Relaxed point defects in GaSc7As8O32 (I-42m)

Each is one defect in a periodic cell, named by the atoms that it adds and removes. Nearby atoms may have rearranged, and its site needn't be the most stable one. Unless it was free, the lattice is the bulk crystal's, which may come from another functional.

One O vacancy (As16Ga2O63Sc14), relaxed in r2SCAN:
95
Lattice="9.4365 0 0 0 -9.4365 0 9.4365 -9.4365 -12.2744" pbc="T T T"
As 9.437 -14.152 -12.268
As 14.158 -9.436 -12.268
O 17.468 -17.426 -11.92
O 10.884 -10.842 -11.92
O 15.661 -15.666 -11.847
O 12.644 -12.649 -11.847
O 13.252 -17.996 -11.146
O 10.313 -15.058 -11.146
O 8.581 -13.24 -11.141
O 15.069 -10.292 -11.141
As 16.571 -16.573 -10.761
As 11.737 -11.739 -10.761
Sc 11.885 -16.425 -10.711
Sc 16.623 -11.687 -10.72
O 13.321 -14.988 -10.394
O 15.093 -13.217 -10.378
O 8.756 -10.117 -10.426
O 8.032 -15.691 -9.638
O 10.883 -12.649 -9.631
O 12.619 -10.841 -9.638
O 15.66 -7.99 -9.631
As 14.21 -14.099 -9.262
Sc 9.441 -14.147 -9.198
Sc 14.163 -9.432 -9.198
As 9.697 -9.176 -9.245
O 10.986 -15.577 -8.806
O 7.972 -12.662 -8.796
O 15.647 -10.901 -8.796
O 12.733 -7.887 -8.806
O 15.064 -15.015 -8.137
O 13.295 -13.246 -8.137
O 10.271 -10.333 -8.043
O 8.54 -8.602 -8.043
As 7.053 -11.82 -7.666
Sc 11.745 -11.754 -7.686
Sc 7.119 -7.128 -7.686
As 11.884 -6.989 -7.649
O 13.269 -10.318 -7.27
O 8.555 -5.605 -7.27
O 10.341 -13.301 -7.249
O 15.008 -8.532 -7.249
O 6.139 -12.734 -6.553
O 10.978 -7.895 -6.566
O 7.908 -10.965 -6.509
O 12.776 -6.097 -6.515
Ga 14.182 -14.128 -6.357
Sc 9.416 -9.457 -6.215
As 14.136 -9.435 -6.128
As 9.438 -4.737 -6.128
O 12.772 -12.783 -5.765
O 6.09 -6.101 -5.765
O 10.971 -10.991 -5.721
O 7.882 -7.902 -5.721
O 8.543 -13.289 -5.014
O 5.584 -10.33 -5.014
O 13.242 -8.565 -4.993
O 10.308 -5.631 -4.993
As 11.875 -11.9 -4.626
Sc 7.043 -11.83 -4.593
As 6.973 -6.998 -4.626
Sc 11.768 -7.105 -4.542
O 10.288 -8.585 -4.264
O 8.526 -10.347 -4.237
O 5.574 -3.862 -4.139
O 3.726 -5.71 -3.978
O 3.288 -10.987 -3.488
O 6.106 -7.904 -3.497
O 7.886 -6.149 -3.488
O 10.969 -3.331 -3.497
As 9.413 -9.46 -3.122
Sc 4.694 -9.445 -3.06
Sc 9.428 -4.742 -3.06
As 4.687 -4.749 -3.032
O 6.22 -10.877 -2.652
O 7.996 -3.216 -2.652
O 3.087 -8.124 -2.56
O 10.749 -6.35 -2.56
O 10.301 -10.338 -1.988
O 8.535 -8.573 -1.988
O 5.599 -5.588 -1.875
O 3.849 -3.837 -1.875
Sc 7.072 -7.073 -1.547
Sc 2.364 -2.364 -1.547
As 7.104 -2.333 -1.54
As 2.206 -7.23 -1.439
O 5.589 -8.543 -1.123
O 8.516 -5.575 -1.105
O 0.894 -3.847 -1.123
O 3.862 -0.921 -1.105
O 3.145 -6.291 -0.394
O 6.24 -3.197 -0.396
O 7.999 -1.437 -0.399
O 1.344 -8.093 -0.211
Ga 9.349 -0.088 -0.083
Sc 4.744 -4.693 -0.025
